Relaxed structures from a DFT study of atomic Br adsorbed on hydroxylated monoclinic ZrO2(-111), with 4.5 bridging OH per nm²

They can include metastable forms and reference structures, such as a clean host or a free molecule. Learned potentials proposed many of the starting structures, and made any amorphous part.

A slab (BrH12O78Zr36, net moment 1 μB), relaxed in r2SCAN+rVV10 with the first 45 atoms held:
127
Lattice="11.9703 0 0 -4.9808 11.1149 0 0 0 27" pbc="T T F"
H 0.136 2.003 5.001
H 6.455 5.707 5.001
H 0.808 9.414 5
H 7.439 2.711 5.131
H 1.79 6.416 5.131
H -3.862 10.115 5.135
O -0.314 2.757 5.399
O 6.005 6.461 5.4
O 0.357 10.167 5.4
O 7.946 3.331 5.665
O 2.297 7.037 5.664
O -3.355 10.739 5.665
O 10.665 0.424 6.316
O 5.014 4.129 6.315
O -0.636 7.834 6.316
O 4.149 0.677 6.63
O 8.146 0.699 6.563
Zr 9.684 2.355 6.648
O -1.501 4.382 6.631
O 2.496 4.404 6.561
Zr 4.033 6.059 6.648
O -3.155 8.109 6.562
O 4.819 8.087 6.63
Zr -1.617 9.764 6.647
Zr 3.741 2.632 7.046
Zr -1.91 6.337 7.046
Zr 4.411 10.042 7.046
Zr 6.226 0.108 7.101
Zr 0.575 3.813 7.1
Zr 6.894 7.518 7.101
O 1.75 2.014 7.175
O 8.07 5.719 7.178
O 2.42 9.424 7.178
Zr 0.501 0.4 7.405
Zr 6.821 4.106 7.405
Zr 1.17 7.811 7.405
O 5.89 2.14 7.743
O 0.24 5.845 7.743
O 6.559 9.55 7.743
O -0.659 2.231 8.026
O 5.661 5.936 8.027
O 0.011 9.641 8.027
O 8.57 3.07 8.241
O 2.919 6.775 8.241
O -2.731 10.48 8.24
O 3.797 3.009 8.988
O -1.852 6.726 8.982
O 4.465 10.428 8.993
O 6.693 0.198 9.328
O 1.035 3.896 9.31
O 7.35 7.607 9.317
O 0.241 0.318 9.544
O 6.562 4.016 9.547
O 0.914 7.729 9.548
Zr 5.565 2.029 9.845
Zr -0.088 5.735 9.84
Zr 6.223 9.445 9.852
O 4.247 0.466 10.005
O -1.406 4.171 9.999
O 4.913 7.871 10.016
Zr -0.281 2.341 10.165
Zr 6.035 6.043 10.167
Zr 0.39 9.756 10.17
Zr 8.621 3.559 10.262
Zr 2.967 7.256 10.264
Zr -2.682 10.973 10.263
O 9.745 1.729 10.433
O 4.091 5.424 10.414
O -1.556 9.142 10.423
Zr 8.44 0.155 10.611
Zr 2.771 3.86 10.581
Zr -2.879 7.578 10.572
O 1.768 1.877 10.891
O 8.099 5.582 10.878
O 2.452 9.286 10.898
O 7.305 1.994 11.127
O 1.645 5.69 11.103
O -3.997 9.413 11.106
O 4.534 2.873 11.438
O -1.116 6.592 11.426
O 5.215 10.285 11.457
O -0.217 2.871 12.185
O 6.095 6.531 12.193
O 0.451 10.263 12.195
O 9.014 3.675 12.394
O 3.329 7.327 12.387
O -2.312 11.079 12.396
O 8.126 0.064 12.733
O 2.446 3.753 12.69
O -3.206 7.47 12.673
Zr 1.514 1.793 13.04
Zr 7.848 5.495 13.018
Zr 2.191 9.184 13.024
O 6.58 3.889 13.216
O 0.274 0.169 13.279
Zr 7.731 2.109 13.329
Zr 2.116 5.783 13.33
O 0.938 7.591 13.264
Zr -3.525 9.503 13.32
Zr 4.587 3.259 13.375
Zr -1.057 6.994 13.357
Zr 5.289 10.597 13.439
O 9.894 1.56 13.751
Zr -1.31 3.645 13.766
O 0.166 5.208 13.79
O 4.191 5.21 13.794
Zr 4.964 7.21 13.785
O -1.457 8.944 13.77
O 6.52 8.876 13.84
Zr -0.679 10.959 13.789
O 5.844 1.512 13.874
O 3.327 1.753 14.106
O -2.333 5.521 14.124
O 3.991 9.099 14.075
O 0.356 2.602 14.747
O 6.714 6.249 14.76
O 1.068 9.982 14.757
O 8.657 3.174 14.987
O 2.987 6.814 15.032
O -2.623 10.537 15.037
H 0.019 1.895 15.319
H 7.218 6.855 15.312
H 1.589 10.568 15.317
H 8.212 3.9 15.437
H 2.538 7.563 15.44
H 1.925 0.157 15.484
Br 10.071 0.485 16.077

A slab (BrH12O78Zr36, net moment 1 μB), relaxed in r2SCAN+rVV10 with the first 45 atoms held:
127
Lattice="11.9703 0 0 -4.9808 11.1149 0 0 0 27" pbc="T T F"
H 0.136 2.003 5.001
H 6.455 5.707 5.001
H 0.808 9.414 5
H 7.439 2.711 5.131
H 1.79 6.416 5.131
H -3.862 10.115 5.135
O -0.314 2.757 5.399
O 6.005 6.461 5.4
O 0.357 10.167 5.4
O 7.946 3.331 5.665
O 2.297 7.037 5.664
O -3.355 10.739 5.665
O 10.665 0.424 6.316
O 5.014 4.129 6.315
O -0.636 7.834 6.316
O 4.149 0.677 6.63
O 8.146 0.699 6.563
Zr 9.684 2.355 6.648
O -1.501 4.382 6.631
O 2.496 4.404 6.561
Zr 4.033 6.059 6.648
O -3.155 8.109 6.562
O 4.819 8.087 6.63
Zr -1.617 9.764 6.647
Zr 3.741 2.632 7.046
Zr -1.91 6.337 7.046
Zr 4.411 10.042 7.046
Zr 6.226 0.108 7.101
Zr 0.575 3.813 7.1
Zr 6.894 7.518 7.101
O 1.75 2.014 7.175
O 8.07 5.719 7.178
O 2.42 9.424 7.178
Zr 0.501 0.4 7.405
Zr 6.821 4.106 7.405
Zr 1.17 7.811 7.405
O 5.89 2.14 7.743
O 0.24 5.845 7.743
O 6.559 9.55 7.743
O -0.659 2.231 8.026
O 5.661 5.936 8.027
O 0.011 9.641 8.027
O 8.57 3.07 8.241
O 2.919 6.775 8.241
O -2.731 10.48 8.24
O 3.798 3.01 8.986
O -1.852 6.726 8.983
O 4.465 10.429 8.994
O 6.693 0.199 9.328
O 1.034 3.895 9.31
O 7.35 7.608 9.318
O 0.241 0.319 9.545
O 6.562 4.017 9.547
O 0.914 7.73 9.548
Zr 5.567 2.028 9.844
Zr -0.089 5.736 9.839
Zr 6.221 9.447 9.855
O 4.246 0.466 10.001
O -1.405 4.17 10.002
O 4.912 7.871 10.013
Zr -0.283 2.34 10.167
Zr 6.036 6.044 10.165
Zr 0.389 9.757 10.17
Zr 8.622 3.559 10.262
Zr 2.967 7.258 10.262
Zr -2.681 10.971 10.261
O 9.745 1.729 10.431
O 4.092 5.424 10.414
O -1.555 9.141 10.424
Zr 8.441 0.155 10.612
Zr 2.771 3.86 10.577
Zr -2.879 7.577 10.574
O 1.769 1.877 10.888
O 8.099 5.585 10.877
O 2.451 9.288 10.896
O 7.307 1.995 11.129
O 1.643 5.689 11.101
O -3.996 9.412 11.105
O 4.531 2.87 11.436
O -1.115 6.588 11.432
O 5.208 10.284 11.461
O -0.225 2.857 12.197
O 6.099 6.538 12.191
O 0.448 10.27 12.195
O 9.017 3.681 12.391
O 3.332 7.321 12.38
O -2.3 11.081 12.395
O 8.124 0.066 12.734
O 2.446 3.756 12.686
O -3.202 7.472 12.678
Zr 1.519 1.782 13.029
Zr 7.854 5.494 13.015
Zr 2.195 9.189 13.02
O 0.267 0.172 13.247
O 6.582 3.89 13.211
O 0.938 7.595 13.244
Zr 7.738 2.109 13.331
Zr 2.119 5.789 13.317
Zr -3.53 9.505 13.322
Zr 4.59 3.261 13.369
Zr -1.051 7 13.361
Zr 5.287 10.612 13.448
O 9.898 1.576 13.745
Zr -1.314 3.636 13.778
O 0.178 5.221 13.846
O 4.19 5.211 13.8
Zr 4.968 7.211 13.779
O -1.455 8.948 13.788
Zr -0.678 10.961 13.791
O 5.84 1.516 13.87
O 6.524 8.887 13.858
O 3.32 1.767 14.118
O -2.323 5.517 14.118
O 3.996 9.086 14.053
O 0.395 2.599 14.746
O 6.72 6.252 14.758
O 1.079 9.989 14.753
O 8.657 3.201 14.981
O 2.975 6.815 15.03
O -2.658 10.55 15.028
H 7.222 6.869 15.3
H 1.616 10.576 15.298
H 1.851 0.162 15.45
H 0.906 3.124 15.369
H 8.212 3.934 15.42
H 2.526 7.568 15.431
Br 9.749 0.467 16.035

A slab (BrH12O78Zr36, net moment 1 μB), relaxed in r2SCAN+rVV10 with the first 45 atoms held:
127
Lattice="11.9703 0 0 -4.9808 11.1149 0 0 0 27" pbc="T T F"
H 0.136 2.003 5.001
H 6.455 5.707 5.001
H 0.808 9.414 5
H 7.439 2.711 5.131
H 1.79 6.416 5.131
H -3.862 10.115 5.135
O -0.314 2.757 5.399
O 6.005 6.461 5.4
O 0.357 10.167 5.4
O 7.946 3.331 5.665
O 2.297 7.037 5.664
O -3.355 10.739 5.665
O 10.665 0.424 6.316
O 5.014 4.129 6.315
O -0.636 7.834 6.316
O 4.149 0.677 6.63
O 8.146 0.699 6.563
Zr 9.684 2.355 6.648
O -1.501 4.382 6.631
O 2.496 4.404 6.561
Zr 4.033 6.059 6.648
O -3.155 8.109 6.562
O 4.819 8.087 6.63
Zr -1.617 9.764 6.647
Zr 3.741 2.632 7.046
Zr -1.91 6.337 7.046
Zr 4.411 10.042 7.046
Zr 6.226 0.108 7.101
Zr 0.575 3.813 7.1
Zr 6.894 7.518 7.101
O 1.75 2.014 7.175
O 8.07 5.719 7.178
O 2.42 9.424 7.178
Zr 0.501 0.4 7.405
Zr 6.821 4.106 7.405
Zr 1.17 7.811 7.405
O 5.89 2.14 7.743
O 0.24 5.845 7.743
O 6.559 9.55 7.743
O -0.659 2.231 8.026
O 5.661 5.936 8.027
O 0.011 9.641 8.027
O 8.57 3.07 8.241
O 2.919 6.775 8.241
O -2.731 10.48 8.24
O 3.792 3 8.99
O -1.847 6.723 8.984
O 4.47 10.428 8.982
O 6.677 0.198 9.318
O 1.035 3.894 9.319
O 7.354 7.606 9.311
O 0.249 0.317 9.546
O 6.559 4.018 9.543
O 0.906 7.723 9.546
Zr 5.561 2.035 9.847
Zr 6.223 9.442 9.836
Zr -0.088 5.735 9.852
O 4.247 0.463 10.047
O -1.405 4.173 10.009
O 4.917 7.872 10.012
Zr -0.28 2.34 10.177
Zr 6.034 6.042 10.168
Zr 0.397 9.745 10.175
Zr 8.62 3.559 10.26
Zr 2.967 7.257 10.258
Zr -2.675 10.971 10.275
O 9.745 1.731 10.42
O 4.089 5.426 10.409
O -1.56 9.144 10.441
Zr 8.424 0.164 10.578
Zr 2.772 3.862 10.589
Zr -2.873 7.562 10.562
O 1.779 1.864 10.905
O 8.096 5.58 10.877
O 2.466 9.281 10.857
O 7.304 2 11.11
O 1.648 5.697 11.108
O -4 9.406 11.101
O 4.542 2.896 11.439
O -1.117 6.602 11.443
O 5.211 10.3 11.424
O -0.222 2.862 12.193
O 6.087 6.519 12.193
O 0.478 10.208 12.201
O 8.994 3.666 12.396
O 3.334 7.353 12.391
O -2.331 11.065 12.491
O 8.109 0.047 12.669
O 2.439 3.758 12.687
O -3.213 7.464 12.657
Zr 7.834 5.483 13.024
Zr 2.225 9.171 13.013
Zr 1.512 1.794 13.055
O 0.255 0.17 13.248
O 0.913 7.584 13.237
Zr 7.784 2.089 13.328
O 6.59 3.885 13.273
Zr 2.081 5.785 13.335
Zr -3.582 9.457 13.259
Zr 4.588 3.274 13.379
Zr -1.079 7.018 13.386
Zr 5.253 10.672 13.366
O 5.841 1.508 13.813
O 9.833 1.516 13.804
Zr -1.348 3.581 13.782
O 0.146 5.215 13.813
O 4.178 5.223 13.8
Zr 4.959 7.237 13.784
O 6.477 8.875 13.783
Zr -0.58 11.005 13.803
O -1.587 8.996 13.91
O 3.319 1.767 14.117
O -2.344 5.512 14.111
O 4.003 9.162 14.115
O 1.16 9.965 14.673
O 0.361 2.599 14.754
O 6.711 6.283 14.76
O 8.674 3.167 15.025
O 2.973 6.849 15.02
H 7.224 6.894 15.301
H 0.199 1.899 15.397
H 8.222 3.915 15.431
H 2.524 7.595 15.431
H 1.343 10.085 15.606
Br -3.417 10.325 16.023
O -1.011 10.929 15.961
H 3.71 0.706 16.234

A slab (BrH12O78Zr36, net moment 1 μB), relaxed in r2SCAN+rVV10 with the first 45 atoms held:
127
Lattice="11.9703 0 0 -4.9808 11.1149 0 0 0 27" pbc="T T F"
H 0.136 2.003 5.001
H 6.455 5.707 5.001
H 0.808 9.414 5
H 7.439 2.711 5.131
H 1.79 6.416 5.131
H -3.862 10.115 5.135
O -0.314 2.757 5.399
O 6.005 6.461 5.4
O 0.357 10.167 5.4
O 7.946 3.331 5.665
O 2.297 7.037 5.664
O -3.355 10.739 5.665
O 10.665 0.424 6.316
O 5.014 4.129 6.315
O -0.636 7.834 6.316
O 4.149 0.677 6.63
O 8.146 0.699 6.563
Zr 9.684 2.355 6.648
O -1.501 4.382 6.631
O 2.496 4.404 6.561
Zr 4.033 6.059 6.648
O -3.155 8.109 6.562
O 4.819 8.087 6.63
Zr -1.617 9.764 6.647
Zr 3.741 2.632 7.046
Zr -1.91 6.337 7.046
Zr 4.411 10.042 7.046
Zr 6.226 0.108 7.101
Zr 0.575 3.813 7.1
Zr 6.894 7.518 7.101
O 1.75 2.014 7.175
O 8.07 5.719 7.178
O 2.42 9.424 7.178
Zr 0.501 0.4 7.405
Zr 6.821 4.106 7.405
Zr 1.17 7.811 7.405
O 5.89 2.14 7.743
O 0.24 5.845 7.743
O 6.559 9.55 7.743
O -0.659 2.231 8.026
O 5.661 5.936 8.027
O 0.011 9.641 8.027
O 8.57 3.07 8.241
O 2.919 6.775 8.241
O -2.731 10.48 8.24
O 3.798 3.017 8.986
O -1.856 6.717 8.994
O 4.47 10.425 8.988
O 6.688 0.198 9.316
O 1.03 3.904 9.318
O 7.359 7.607 9.321
O 0.241 0.311 9.546
O 6.559 4.019 9.543
O 0.91 7.724 9.548
Zr 5.562 2.031 9.844
Zr 6.237 9.437 9.844
Zr -0.097 5.741 9.857
O 4.245 0.465 9.999
O -1.405 4.166 10.016
O 4.915 7.874 10.007
Zr -0.281 2.338 10.162
Zr 6.031 6.048 10.158
Zr 0.39 9.752 10.168
Zr 8.62 3.556 10.264
Zr 2.967 7.261 10.264
Zr -2.679 10.966 10.259
O 9.743 1.727 10.422
O 4.089 5.43 10.417
O -1.555 9.136 10.418
Zr 8.426 0.158 10.584
Zr 2.771 3.864 10.581
Zr -2.865 7.565 10.605
O 1.774 1.878 10.87
O 8.08 5.581 10.882
O 2.454 9.284 10.879
O 7.306 1.997 11.111
O 1.65 5.7 11.114
O -3.992 9.399 11.12
O 4.531 2.874 11.439
O 5.213 10.288 11.438
O -1.123 6.575 11.467
O -0.225 2.812 12.198
O 6.072 6.534 12.195
O 0.474 10.279 12.178
O 9.003 3.674 12.405
O 3.342 7.37 12.397
O -2.31 11.096 12.384
O 8.105 0.05 12.69
O 2.439 3.748 12.684
O -3.213 7.443 12.719
Zr 1.539 1.77 13.017
Zr 7.781 5.493 13.001
Zr 2.199 9.196 13.02
O 6.575 3.874 13.229
O 0.932 7.59 13.245
O 0.279 0.167 13.273
Zr 7.761 2.081 13.329
Zr 2.102 5.785 13.326
Zr -3.528 9.492 13.329
Zr 4.588 3.263 13.377
Zr -1.039 6.996 13.427
Zr 5.279 10.654 13.376
O -1.431 8.974 13.657
O 9.857 1.503 13.791
Zr -1.328 3.478 13.79
O 4.176 5.218 13.794
Zr 4.954 7.252 13.804
O 6.501 8.894 13.848
Zr -0.67 10.966 13.768
O 5.845 1.5 13.864
O 0.185 5.186 13.856
O 3.325 1.765 14.122
O -2.359 5.392 14.094
O 3.987 9.175 14.126
O 0.411 2.542 14.768
O 6.689 6.258 14.752
O 1.053 9.967 14.75
O 8.63 3.092 15.038
O 2.99 6.845 15.026
O -2.604 10.521 15.019
H 0.912 3.162 15.308
H 7.241 6.803 15.328
H 1.558 10.556 15.321
H 2.53 7.585 15.439
H 1.929 0.139 15.456
H 8.188 3.84 15.454
Br -2.076 6.743 16.132
